Relaxed structures from a DFT study of an adlayer of C6H6 on N/Ti-terminated TiN(100)

They can include metastable forms and reference structures, such as a clean host or a free molecule. Learned potentials proposed many of the starting structures, and made any amorphous part.

A slab (C12H12N60Ti60), relaxed in rev-vdW-DF2 with the first 60 atoms held:
144
Lattice="12.3329 0 0 -5.8037 10.882 0 0 0 27.5" pbc="T T F"
N 0.01 0 6
Ti 7.627 0.363 6
N 2.912 0.726 6
Ti 10.529 1.088 6
N 5.814 1.451 6
Ti 1.098 1.814 6
N 8.716 2.176 6
Ti 4 2.539 6
N -0.715 2.902 6
Ti 6.902 3.265 6
N 2.186 3.627 6
Ti 9.804 3.99 6
N 5.088 4.353 6
Ti 0.373 4.715 6
N 7.99 5.078 6
Ti 3.275 5.441 6
N -1.441 5.804 6
Ti 6.177 6.167 6
N 1.461 6.529 6
Ti -3.255 6.892 6
N 4.363 7.255 6
Ti -0.353 7.617 6
N 7.265 7.98 6
Ti 2.549 8.343 6
N -2.166 8.706 6
Ti 5.451 9.068 6
N 0.736 9.431 6
Ti -3.98 9.794 6
N 3.637 10.156 6
Ti -1.078 10.519 6
Ti 0.01 0 8.115
N 7.627 0.363 8.115
Ti 2.912 0.726 8.115
N 10.529 1.088 8.115
Ti 5.814 1.451 8.115
N 1.098 1.814 8.115
Ti 8.716 2.176 8.115
N 4 2.539 8.115
Ti -0.715 2.902 8.115
N 6.902 3.265 8.115
Ti 2.186 3.627 8.115
N 9.804 3.99 8.115
Ti 5.088 4.353 8.115
N 0.373 4.715 8.115
Ti 7.99 5.078 8.115
N 3.275 5.441 8.115
Ti -1.441 5.804 8.115
N 6.177 6.167 8.115
Ti 1.461 6.529 8.115
N -3.255 6.892 8.115
Ti 4.363 7.255 8.115
N -0.353 7.617 8.115
Ti 7.265 7.98 8.115
N 2.549 8.343 8.115
Ti -2.166 8.706 8.115
N 5.451 9.068 8.115
Ti 0.736 9.431 8.115
N -3.98 9.794 8.115
Ti 3.637 10.156 8.115
N -1.078 10.519 8.115
N 0.01 -0.001 10.249
Ti 7.63 0.364 10.227
N 2.912 0.728 10.249
Ti 10.531 1.092 10.23
N 5.816 1.452 10.25
Ti 1.096 1.817 10.23
N 8.714 2.176 10.245
Ti 4.004 2.545 10.232
N -0.713 2.901 10.244
Ti 6.901 3.268 10.236
N 2.185 3.627 10.246
Ti 9.807 3.989 10.217
N 5.09 4.353 10.245
Ti 0.37 4.714 10.236
N 7.988 5.079 10.244
Ti 3.276 5.441 10.22
N -1.44 5.805 10.244
Ti 6.171 6.162 10.235
N 1.458 6.529 10.245
Ti -3.253 6.888 10.23
N 4.363 7.255 10.244
Ti -0.354 7.614 10.23
N 7.263 7.979 10.248
Ti 2.551 8.34 10.228
N -2.166 8.705 10.248
Ti 5.447 9.066 10.228
N 0.736 9.43 10.249
Ti -3.979 9.794 10.22
N 3.637 10.157 10.25
Ti -1.078 10.52 10.222
Ti 0.012 0 12.243
Ti 2.911 0.725 12.242
Ti 5.818 1.45 12.243
Ti 8.72 2.183 12.247
Ti 2.188 3.63 12.244
Ti 7.997 5.074 12.246
Ti -1.446 5.797 12.249
Ti 1.463 6.529 12.243
Ti 7.264 7.981 12.239
Ti -2.165 8.706 12.242
Ti 0.734 9.43 12.244
Ti 3.637 10.156 12.242
Ti -0.722 2.905 12.251
N 9.802 3.99 12.336
Ti 5.08 4.359 12.258
N 3.271 5.441 12.347
Ti 4.357 7.247 12.253
N 7.627 0.361 12.401
N 10.529 1.085 12.391
N 1.1 1.811 12.406
N 4 2.535 12.392
N 6.903 3.263 12.4
N 0.377 4.717 12.388
N 6.183 6.17 12.378
N -3.256 6.894 12.392
N -0.354 7.62 12.405
N 2.547 8.344 12.394
N 5.453 9.069 12.403
N -3.979 9.794 12.395
N -1.078 10.519 12.397
H 5.914 4.49 15.109
H -0.453 2.541 15.228
C 4.923 4.933 15.226
H -0.213 5.025 15.197
H 5.648 6.974 15.156
C -1.339 3.183 15.273
C -1.202 4.576 15.272
C 4.772 6.328 15.254
H 9.612 1.521 15.367
C 9.72 2.608 15.358
H 3.927 3.021 15.356
C 8.589 3.426 15.438
C 3.808 4.106 15.373
C 8.729 4.818 15.433
C -2.331 5.394 15.351
H -2.223 6.481 15.357
C 3.504 6.889 15.412
H 3.382 7.973 15.431
H 7.598 2.972 15.51
C 2.538 4.669 15.541
H 7.851 5.463 15.521
C 2.386 6.057 15.553
H 1.674 4.016 15.678
H 1.398 6.504 15.697

A slab (C12H12N60Ti60), relaxed in rev-vdW-DF2 with the first 60 atoms held:
144
Lattice="12.3329 0 0 -5.8037 10.882 0 0 0 27.5" pbc="T T F"
N 0.01 0 6
Ti 7.627 0.363 6
N 2.912 0.726 6
Ti 10.529 1.088 6
N 5.814 1.451 6
Ti 1.098 1.814 6
N 8.716 2.176 6
Ti 4 2.539 6
N -0.715 2.902 6
Ti 6.902 3.265 6
N 2.186 3.627 6
Ti 9.804 3.99 6
N 5.088 4.353 6
Ti 0.373 4.715 6
N 7.99 5.078 6
Ti 3.275 5.441 6
N -1.441 5.804 6
Ti 6.177 6.167 6
N 1.461 6.529 6
Ti -3.255 6.892 6
N 4.363 7.255 6
Ti -0.353 7.617 6
N 7.265 7.98 6
Ti 2.549 8.343 6
N -2.166 8.706 6
Ti 5.451 9.068 6
N 0.736 9.431 6
Ti -3.98 9.794 6
N 3.637 10.156 6
Ti -1.078 10.519 6
Ti 0.01 0 8.115
N 7.627 0.363 8.115
Ti 2.912 0.726 8.115
N 10.529 1.088 8.115
Ti 5.814 1.451 8.115
N 1.098 1.814 8.115
Ti 8.716 2.176 8.115
N 4 2.539 8.115
Ti -0.715 2.902 8.115
N 6.902 3.265 8.115
Ti 2.186 3.627 8.115
N 9.804 3.99 8.115
Ti 5.088 4.353 8.115
N 0.373 4.715 8.115
Ti 7.99 5.078 8.115
N 3.275 5.441 8.115
Ti -1.441 5.804 8.115
N 6.177 6.167 8.115
Ti 1.461 6.529 8.115
N -3.255 6.892 8.115
Ti 4.363 7.255 8.115
N -0.353 7.617 8.115
Ti 7.265 7.98 8.115
N 2.549 8.343 8.115
Ti -2.166 8.706 8.115
N 5.451 9.068 8.115
Ti 0.736 9.431 8.115
N -3.98 9.794 8.115
Ti 3.637 10.156 8.115
N -1.078 10.519 8.115
N 0.009 0.001 10.243
Ti 7.626 0.368 10.231
N 2.914 0.727 10.245
Ti 10.529 1.088 10.23
N 5.811 1.45 10.246
Ti 1.101 1.808 10.231
N 8.717 2.176 10.243
Ti 4.002 2.537 10.236
N -0.716 2.901 10.249
Ti 6.901 3.266 10.216
N 2.187 3.626 10.249
Ti 9.797 3.99 10.231
N 5.086 4.353 10.244
Ti 0.373 4.716 10.223
N 7.991 5.081 10.245
Ti 3.277 5.439 10.224
N -1.443 5.803 10.249
Ti 6.179 6.164 10.235
N 1.461 6.529 10.249
Ti -3.257 6.893 10.236
N 4.365 7.255 10.25
Ti -0.355 7.619 10.224
N 7.265 7.977 10.246
Ti 2.549 8.343 10.223
N -2.165 8.704 10.244
Ti 5.457 9.069 10.231
N 0.735 9.433 10.25
Ti -3.979 9.794 10.216
N 3.638 10.157 10.25
Ti -1.081 10.521 10.235
Ti 5.816 1.459 12.249
Ti 8.708 2.181 12.248
Ti -0.717 2.9 12.241
Ti 2.188 3.629 12.242
Ti 5.094 4.348 12.249
Ti -1.44 5.806 12.242
Ti 1.461 6.529 12.243
Ti 4.361 7.253 12.242
Ti 7.271 7.986 12.249
Ti -2.173 8.709 12.249
Ti 0.734 9.429 12.242
Ti 3.639 10.16 12.243
Ti -5.786 10.878 12.248
Ti 2.909 0.717 12.252
N 6.902 3.264 12.334
Ti 7.984 5.071 12.252
N -3.98 9.794 12.334
N 7.628 0.36 12.394
N 10.529 1.089 12.409
N 1.097 1.817 12.39
N 3.998 2.54 12.396
N 9.808 3.991 12.39
N 0.373 4.715 12.397
N 3.272 5.442 12.402
N 6.174 6.168 12.393
N -3.253 6.891 12.396
N -0.35 7.616 12.402
N 2.549 8.343 12.397
N 5.448 9.067 12.394
N -1.075 10.518 12.393
C 0.994 0.051 15.332
C 2.38 0.253 15.318
H 0.319 0.91 15.337
H 2.781 1.271 15.319
H 9.372 2.88 15.338
C 8.296 3.071 15.334
C 5.541 3.569 15.347
C 7.821 4.389 15.319
C 6.444 4.636 15.33
H 8.531 5.222 15.32
H 6.068 5.66 15.322
C -3.073 8.737 15.346
C -2.557 10.036 15.329
H -1.476 10.187 15.321
H 7.762 0.976 15.369
H 5.312 1.417 15.393
C 7.393 2.003 15.356
C 6.017 2.252 15.359
H 4.465 3.763 15.365
H 7.47 7.522 15.392
H -2.395 7.88 15.364
C -4.459 8.536 15.357
H 5.926 9.475 15.367
C 7.006 9.634 15.355

A slab (C18H18N60Ti60), relaxed in rev-vdW-DF2 with the first 60 atoms held:
156
Lattice="12.3329 0 0 -5.8037 10.882 0 0 0 27.5" pbc="T T F"
N 0.01 0 6
Ti 7.627 0.363 6
N 2.912 0.726 6
Ti 10.529 1.088 6
N 5.814 1.451 6
Ti 1.098 1.814 6
N 8.716 2.176 6
Ti 4 2.539 6
N -0.715 2.902 6
Ti 6.902 3.265 6
N 2.186 3.627 6
Ti 9.804 3.99 6
N 5.088 4.353 6
Ti 0.373 4.715 6
N 7.99 5.078 6
Ti 3.275 5.441 6
N -1.441 5.804 6
Ti 6.177 6.167 6
N 1.461 6.529 6
Ti -3.255 6.892 6
N 4.363 7.255 6
Ti -0.353 7.617 6
N 7.265 7.98 6
Ti 2.549 8.343 6
N -2.166 8.706 6
Ti 5.451 9.068 6
N 0.736 9.431 6
Ti -3.98 9.794 6
N 3.637 10.156 6
Ti -1.078 10.519 6
Ti 0.01 0 8.115
N 7.627 0.363 8.115
Ti 2.912 0.726 8.115
N 10.529 1.088 8.115
Ti 5.814 1.451 8.115
N 1.098 1.814 8.115
Ti 8.716 2.176 8.115
N 4 2.539 8.115
Ti -0.715 2.902 8.115
N 6.902 3.265 8.115
Ti 2.186 3.627 8.115
N 9.804 3.99 8.115
Ti 5.088 4.353 8.115
N 0.373 4.715 8.115
Ti 7.99 5.078 8.115
N 3.275 5.441 8.115
Ti -1.441 5.804 8.115
N 6.177 6.167 8.115
Ti 1.461 6.529 8.115
N -3.255 6.892 8.115
Ti 4.363 7.255 8.115
N -0.353 7.617 8.115
Ti 7.265 7.98 8.115
N 2.549 8.343 8.115
Ti -2.166 8.706 8.115
N 5.451 9.068 8.115
Ti 0.736 9.431 8.115
N -3.98 9.794 8.115
Ti 3.637 10.156 8.115
N -1.078 10.519 8.115
N 0.007 0 10.246
Ti 7.627 0.36 10.236
N 2.914 0.728 10.245
Ti 10.528 1.085 10.232
N 5.812 1.448 10.246
Ti 1.101 1.81 10.228
N 8.716 2.174 10.246
Ti 4.001 2.542 10.236
Ti 6.901 3.267 10.219
Ti 9.8 3.991 10.228
N 5.087 4.353 10.246
Ti 0.373 4.716 10.226
N 7.991 5.081 10.245
Ti 3.28 5.442 10.236
Ti 6.175 6.162 10.237
N 1.46 6.527 10.246
Ti -3.253 6.894 10.236
N 4.366 7.253 10.245
Ti -0.354 7.623 10.236
N 7.263 7.977 10.246
Ti 2.549 8.344 10.217
N -2.165 8.705 10.246
Ti 5.449 9.067 10.236
N 0.732 9.433 10.245
Ti -3.978 9.794 10.218
N 3.638 10.158 10.244
Ti -1.081 10.516 10.238
N -0.716 2.901 10.251
N 2.186 3.628 10.252
N -1.44 5.804 10.252
Ti 0.013 -0.001 12.243
Ti 5.816 1.456 12.243
Ti 8.714 2.179 12.243
Ti -0.718 2.898 12.246
Ti 2.185 3.63 12.243
Ti -1.438 5.803 12.244
Ti 1.465 6.536 12.247
Ti 4.355 7.258 12.249
Ti 7.268 7.985 12.243
Ti 2.906 0.717 12.251
Ti 5.098 4.348 12.259
Ti 7.985 5.07 12.251
N 2.549 8.341 12.336
Ti -2.175 8.712 12.259
Ti 0.742 9.426 12.25
N -3.984 9.794 12.35
Ti 3.633 10.15 12.25
N 7.626 0.367 12.39
N 10.53 1.089 12.409
N 1.096 1.815 12.397
N 3.998 2.538 12.397
N 6.904 3.261 12.351
N 9.806 3.989 12.398
N 0.371 4.714 12.401
N 3.272 5.441 12.4
N 6.176 6.171 12.383
N -3.255 6.89 12.398
N -0.352 7.614 12.399
N 5.455 9.069 12.392
N -1.074 10.521 12.384
H 4.282 0.187 15.123
H 4.622 4.919 15.118
H 6.846 6.049 15.112
H -1.476 8.574 15.142
H 8.406 0 15.213
C 5.537 4.335 15.245
H 4.728 9.61 15.237
C 6.787 4.968 15.252
C -2.422 9.109 15.254
C 1.358 9.114 15.326
C 3.778 9.077 15.285
H 0.422 9.679 15.341
C 2.581 9.793 15.272
C -2.45 10.51 15.254
C 2.143 0.305 15.408
H 2.117 1.398 15.404
H 4.48 2.465 15.433
C 5.456 2.952 15.429
C 7.952 4.218 15.423
H 8.929 4.707 15.423
C 2.535 6.999 15.408
H 4.697 7.121 15.388
H 0.385 7.182 15.443
H -3.579 7.299 15.438
C 1.337 7.716 15.395
C 3.758 7.678 15.352
C -3.608 8.389 15.427
H 2.513 5.909 15.467
C 6.621 2.202 15.61
C 7.869 2.831 15.598
C -4.819 9.066 15.591
C -4.848 10.464 15.572
H 0.012 0.117 15.708
H 8.782 2.25 15.747
H 6.553 1.125 15.78
H 6.594 8.502 15.75

A slab (C18H18N60Ti60), relaxed in rev-vdW-DF2 with the first 60 atoms held:
156
Lattice="12.3329 0 0 -5.8037 10.882 0 0 0 27.5" pbc="T T F"
N 0.01 0 6
Ti 7.627 0.363 6
N 2.912 0.726 6
Ti 10.529 1.088 6
N 5.814 1.451 6
Ti 1.098 1.814 6
N 8.716 2.176 6
Ti 4 2.539 6
N -0.715 2.902 6
Ti 6.902 3.265 6
N 2.186 3.627 6
Ti 9.804 3.99 6
N 5.088 4.353 6
Ti 0.373 4.715 6
N 7.99 5.078 6
Ti 3.275 5.441 6
N -1.441 5.804 6
Ti 6.177 6.167 6
N 1.461 6.529 6
Ti -3.255 6.892 6
N 4.363 7.255 6
Ti -0.353 7.617 6
N 7.265 7.98 6
Ti 2.549 8.343 6
N -2.166 8.706 6
Ti 5.451 9.068 6
N 0.736 9.431 6
Ti -3.98 9.794 6
N 3.637 10.156 6
Ti -1.078 10.519 6
Ti 0.01 0 8.115
N 7.627 0.363 8.115
Ti 2.912 0.726 8.115
N 10.529 1.088 8.115
Ti 5.814 1.451 8.115
N 1.098 1.814 8.115
Ti 8.716 2.176 8.115
N 4 2.539 8.115
Ti -0.715 2.902 8.115
N 6.902 3.265 8.115
Ti 2.186 3.627 8.115
N 9.804 3.99 8.115
Ti 5.088 4.353 8.115
N 0.373 4.715 8.115
Ti 7.99 5.078 8.115
N 3.275 5.441 8.115
Ti -1.441 5.804 8.115
N 6.177 6.167 8.115
Ti 1.461 6.529 8.115
N -3.255 6.892 8.115
Ti 4.363 7.255 8.115
N -0.353 7.617 8.115
Ti 7.265 7.98 8.115
N 2.549 8.343 8.115
Ti -2.166 8.706 8.115
N 5.451 9.068 8.115
Ti 0.736 9.431 8.115
N -3.98 9.794 8.115
Ti 3.637 10.156 8.115
N -1.078 10.519 8.115
N 0.006 0.001 10.246
Ti 7.628 0.363 10.237
N 2.912 0.726 10.245
Ti 10.527 1.089 10.237
Ti 1.099 1.808 10.232
N 8.715 2.174 10.246
Ti 3.996 2.533 10.23
N -0.714 2.901 10.244
Ti 6.91 3.267 10.231
Ti 9.8 3.99 10.217
Ti 0.373 4.72 10.235
N 7.987 5.081 10.244
Ti 3.271 5.448 10.228
N -1.439 5.806 10.246
Ti 6.179 6.168 10.231
N 1.459 6.529 10.246
Ti -3.256 6.888 10.237
N 4.366 7.255 10.245
Ti -0.349 7.617 10.236
N 7.264 7.98 10.247
Ti 2.548 8.342 10.219
N -2.165 8.703 10.246
Ti 5.45 9.071 10.237
N 0.733 9.433 10.245
Ti -3.981 9.797 10.223
N 3.637 10.159 10.247
Ti -1.082 10.518 10.232
N 5.814 1.451 10.251
N 2.186 3.628 10.25
N 5.087 4.353 10.25
Ti 5.81 1.45 12.241
Ti -0.722 2.906 12.242
Ti 2.186 3.628 12.24
Ti 5.088 4.356 12.241
Ti -1.442 5.798 12.245
Ti 4.358 7.258 12.247
Ti 7.264 7.981 12.244
Ti -2.171 8.709 12.244
Ti 3.633 10.154 12.247
Ti 2.905 0.715 12.261
Ti 8.722 2.185 12.257
N 9.803 3.991 12.342
Ti 7.997 5.075 12.255
Ti 1.466 6.54 12.258
N 2.55 8.344 12.343
Ti 0.743 9.427 12.251
Ti -5.789 10.879 12.253
N 7.625 0.362 12.4
N 10.53 1.089 12.401
N 1.097 1.82 12.379
N 4.001 2.544 12.404
N 6.895 3.263 12.38
N 0.37 4.713 12.404
N 3.275 5.438 12.389
N 6.174 6.165 12.412
N -3.255 6.896 12.396
N -0.357 7.618 12.388
N 5.45 9.068 12.399
N -3.982 9.792 12.352
N -1.077 10.52 12.393
H 3.191 1.537 15.172
H 0.702 1.563 15.201
H 6.999 4.003 15.217
H 1.074 5.997 15.219
H -0.179 8.152 15.243
C 1.233 0.614 15.288
C 2.634 0.6 15.258
H 8.138 1.789 15.262
C 8.73 2.707 15.295
C 8.088 3.955 15.278
C 8.84 5.129 15.339
H 3.562 6.009 15.327
H 8.338 6.098 15.324
C 1.615 6.946 15.272
C 3.013 6.953 15.344
C 0.911 8.158 15.298
H 10.624 1.674 15.406
C 10.125 2.645 15.388
C -2.095 5.062 15.426
C 3.704 8.164 15.434
C 1.6 9.369 15.387
C -5.282 10.302 15.42
C -2.487 10.266 15.375
H -1.396 10.257 15.357
H 1.052 10.314 15.414
H 5.959 10.315 15.445
C -1.455 3.821 15.457
H -0.366 3.772 15.539
H -1.506 5.982 15.492
H 4.794 8.165 15.492
C -4.595 9.087 15.531
C -3.198 9.072 15.515
C 2.999 9.372 15.451
H 3.536 10.322 15.535
H -2.662 8.125 15.621
H 7.181 8.154 15.65

A slab (C18H18N60Ti60), relaxed in rev-vdW-DF2 with the first 60 atoms held:
156
Lattice="12.3329 0 0 -5.8037 10.882 0 0 0 27.5" pbc="T T F"
N 0.01 0 6
Ti 7.627 0.363 6
N 2.912 0.726 6
Ti 10.529 1.088 6
N 5.814 1.451 6
Ti 1.098 1.814 6
N 8.716 2.176 6
Ti 4 2.539 6
N -0.715 2.902 6
Ti 6.902 3.265 6
N 2.186 3.627 6
Ti 9.804 3.99 6
N 5.088 4.353 6
Ti 0.373 4.715 6
N 7.99 5.078 6
Ti 3.275 5.441 6
N -1.441 5.804 6
Ti 6.177 6.167 6
N 1.461 6.529 6
Ti -3.255 6.892 6
N 4.363 7.255 6
Ti -0.353 7.617 6
N 7.265 7.98 6
Ti 2.549 8.343 6
N -2.166 8.706 6
Ti 5.451 9.068 6
N 0.736 9.431 6
Ti -3.98 9.794 6
N 3.637 10.156 6
Ti -1.078 10.519 6
Ti 0.01 0 8.115
N 7.627 0.363 8.115
Ti 2.912 0.726 8.115
N 10.529 1.088 8.115
Ti 5.814 1.451 8.115
N 1.098 1.814 8.115
Ti 8.716 2.176 8.115
N 4 2.539 8.115
Ti -0.715 2.902 8.115
N 6.902 3.265 8.115
Ti 2.186 3.627 8.115
N 9.804 3.99 8.115
Ti 5.088 4.353 8.115
N 0.373 4.715 8.115
Ti 7.99 5.078 8.115
N 3.275 5.441 8.115
Ti -1.441 5.804 8.115
N 6.177 6.167 8.115
Ti 1.461 6.529 8.115
N -3.255 6.892 8.115
Ti 4.363 7.255 8.115
N -0.353 7.617 8.115
Ti 7.265 7.98 8.115
N 2.549 8.343 8.115
Ti -2.166 8.706 8.115
N 5.451 9.068 8.115
Ti 0.736 9.431 8.115
N -3.98 9.794 8.115
Ti 3.637 10.156 8.115
N -1.078 10.519 8.115
N 0.008 -0.001 10.247
Ti 7.629 0.362 10.236
N 2.914 0.727 10.245
Ti 10.526 1.086 10.232
N 5.812 1.448 10.245
Ti 1.101 1.81 10.226
N 8.717 2.174 10.245
Ti 4.001 2.54 10.236
Ti 6.903 3.266 10.217
Ti 9.799 3.989 10.23
N 5.087 4.353 10.247
Ti 0.373 4.716 10.226
N 7.991 5.082 10.245
Ti 3.28 5.444 10.236
Ti 6.175 6.163 10.239
N 1.46 6.528 10.246
Ti -3.252 6.894 10.236
N 4.366 7.253 10.245
Ti -0.355 7.622 10.235
N 7.264 7.977 10.248
Ti 2.552 8.343 10.217
N -2.165 8.704 10.245
Ti 5.448 9.065 10.236
N 0.733 9.433 10.245
Ti -3.977 9.793 10.22
N 3.638 10.158 10.245
Ti -1.083 10.516 10.236
N -0.715 2.901 10.251
N 2.187 3.628 10.252
N -1.44 5.804 10.251
Ti 0.013 0 12.242
Ti 2.908 0.718 12.25
Ti 5.817 1.457 12.243
Ti 8.712 2.178 12.246
Ti -0.716 2.898 12.246
Ti 2.186 3.629 12.243
Ti -1.437 5.803 12.243
Ti 1.465 6.536 12.247
Ti 7.269 7.983 12.244
Ti 0.741 9.427 12.244
N 6.903 3.262 12.344
Ti 5.097 4.348 12.256
Ti 7.985 5.069 12.252
Ti 4.354 7.258 12.255
N 2.546 8.344 12.339
Ti -2.174 8.711 12.261
Ti 3.633 10.151 12.25
N 7.626 0.363 12.395
N 10.531 1.088 12.409
N 1.097 1.814 12.399
N 4 2.538 12.4
N 9.808 3.989 12.395
N 0.373 4.713 12.401
N 3.272 5.438 12.394
N 6.176 6.169 12.391
N -3.254 6.889 12.396
N -0.35 7.616 12.402
N 5.457 9.07 12.387
N -3.984 9.794 12.358
N -1.073 10.521 12.38
H 4.363 0.114 15.092
H -1.374 8.506 15.056
H 6.942 5.982 15.208
H 4.808 7.001 15.157
C 3.875 7.564 15.233
C -2.319 9.028 15.228
C 3.907 8.964 15.249
H 4.859 9.488 15.157
C 5.652 4.25 15.322
H 9.047 4.646 15.323
H 4.728 4.83 15.292
C 6.897 4.895 15.287
H 2.618 5.802 15.329
C 2.65 6.893 15.34
C -2.358 10.429 15.258
C 5.592 2.859 15.435
C 8.074 4.148 15.35
H -3.453 7.205 15.424
C -3.49 8.296 15.441
C 2.722 9.69 15.37
H 2.756 10.779 15.383
C 2.238 0.211 15.481
H 2.203 1.303 15.498
C 6.77 2.112 15.505
H 8.938 2.174 15.518
H 4.62 2.364 15.475
C 8.012 2.753 15.454
C 1.463 7.62 15.46
C 1.497 9.019 15.474
H 6.717 1.028 15.611
H 0.511 7.092 15.551
H 0.571 9.587 15.594
C -4.697 8.958 15.676
C -4.738 10.355 15.687
H 6.728 8.384 15.87
H -5.679 10.878 15.875

A slab (C18H18N60Ti60), relaxed in rev-vdW-DF2 with the first 60 atoms held:
156
Lattice="12.3329 0 0 -5.8037 10.882 0 0 0 27.5" pbc="T T F"
N 0.01 0 6
Ti 7.627 0.363 6
N 2.912 0.726 6
Ti 10.529 1.088 6
N 5.814 1.451 6
Ti 1.098 1.814 6
N 8.716 2.176 6
Ti 4 2.539 6
N -0.715 2.902 6
Ti 6.902 3.265 6
N 2.186 3.627 6
Ti 9.804 3.99 6
N 5.088 4.353 6
Ti 0.373 4.715 6
N 7.99 5.078 6
Ti 3.275 5.441 6
N -1.441 5.804 6
Ti 6.177 6.167 6
N 1.461 6.529 6
Ti -3.255 6.892 6
N 4.363 7.255 6
Ti -0.353 7.617 6
N 7.265 7.98 6
Ti 2.549 8.343 6
N -2.166 8.706 6
Ti 5.451 9.068 6
N 0.736 9.431 6
Ti -3.98 9.794 6
N 3.637 10.156 6
Ti -1.078 10.519 6
Ti 0.01 0 8.115
N 7.627 0.363 8.115
Ti 2.912 0.726 8.115
N 10.529 1.088 8.115
Ti 5.814 1.451 8.115
N 1.098 1.814 8.115
Ti 8.716 2.176 8.115
N 4 2.539 8.115
Ti -0.715 2.902 8.115
N 6.902 3.265 8.115
Ti 2.186 3.627 8.115
N 9.804 3.99 8.115
Ti 5.088 4.353 8.115
N 0.373 4.715 8.115
Ti 7.99 5.078 8.115
N 3.275 5.441 8.115
Ti -1.441 5.804 8.115
N 6.177 6.167 8.115
Ti 1.461 6.529 8.115
N -3.255 6.892 8.115
Ti 4.363 7.255 8.115
N -0.353 7.617 8.115
Ti 7.265 7.98 8.115
N 2.549 8.343 8.115
Ti -2.166 8.706 8.115
N 5.451 9.068 8.115
Ti 0.736 9.431 8.115
N -3.98 9.794 8.115
Ti 3.637 10.156 8.115
N -1.078 10.519 8.115
N 0.008 0.001 10.244
Ti 7.624 0.359 10.236
N 2.916 0.728 10.246
Ti 10.531 1.085 10.232
N 5.812 1.449 10.248
Ti 1.098 1.809 10.231
N 8.716 2.174 10.247
Ti 4.003 2.544 10.236
Ti 6.899 3.267 10.221
Ti 9.8 3.991 10.226
N 5.087 4.354 10.245
Ti 0.374 4.717 10.226
N 7.991 5.081 10.246
Ti 3.28 5.44 10.233
Ti 6.177 6.161 10.236
N 1.462 6.528 10.246
Ti -3.255 6.894 10.235
N 4.366 7.255 10.246
Ti -0.351 7.624 10.234
N 7.263 7.977 10.244
Ti 2.546 8.345 10.22
N -2.165 8.705 10.246
Ti 5.454 9.071 10.235
N 0.733 9.433 10.244
Ti -3.98 9.795 10.215
N 3.639 10.158 10.246
Ti -1.077 10.517 10.24
N -0.716 2.902 10.251
N 2.186 3.627 10.251
N -1.44 5.805 10.251
Ti 2.907 0.718 12.25
Ti 5.814 1.457 12.247
Ti 8.715 2.179 12.242
Ti -0.718 2.9 12.246
Ti 2.185 3.63 12.242
Ti 7.986 5.072 12.249
Ti -1.44 5.804 12.242
Ti 1.466 6.535 12.248
Ti 4.359 7.257 12.24
Ti 7.27 7.988 12.244
Ti 3.637 10.154 12.247
Ti -5.788 10.879 12.249
Ti 5.098 4.35 12.264
Ti -2.174 8.71 12.251
Ti 0.742 9.426 12.255
N -3.978 9.794 12.338
N 7.628 0.368 12.392
N 10.529 1.09 12.41
N 1.097 1.817 12.394
N 3.996 2.539 12.39
N 6.904 3.263 12.357
N 9.804 3.989 12.4
N 0.371 4.715 12.402
N 3.272 5.444 12.402
N 6.177 6.173 12.38
N -3.254 6.892 12.398
N -0.355 7.613 12.388
N 2.555 8.341 12.352
N 5.449 9.068 12.394
N -1.078 10.519 12.4
H 4.45 4.987 15.04
H 0.224 9.684 14.964
H 6.677 6.093 15.143
H 12.056 0.131 15.236
C 5.351 4.392 15.209
H 0.144 7.197 15.185
C 1.138 9.12 15.183
H 2.394 10.879 15.222
C 1.872 0.351 15.344
H 1.83 1.442 15.328
H 4.273 2.529 15.327
C 6.606 5.013 15.276
C 1.091 7.727 15.315
H 6.334 8.516 15.269
C 7.261 9.093 15.315
C 2.353 9.795 15.341
C -5.119 10.492 15.287
C 5.252 3.007 15.379
H -3.799 7.346 15.418
C -3.842 8.436 15.394
C -2.656 9.174 15.444
C -2.703 10.574 15.421
H 4.028 0.266 15.474
C 7.755 4.252 15.496
H 8.735 4.734 15.544
H -1.699 8.657 15.536
C 6.401 2.246 15.61
C 2.256 7.012 15.6
C 3.514 9.082 15.639
C 7.653 2.867 15.66
H 2.214 5.926 15.706
H 6.318 1.169 15.767
H 8.553 2.275 15.845
C 3.469 7.691 15.766
H 4.454 9.616 15.786
H 4.374 7.135 16.022
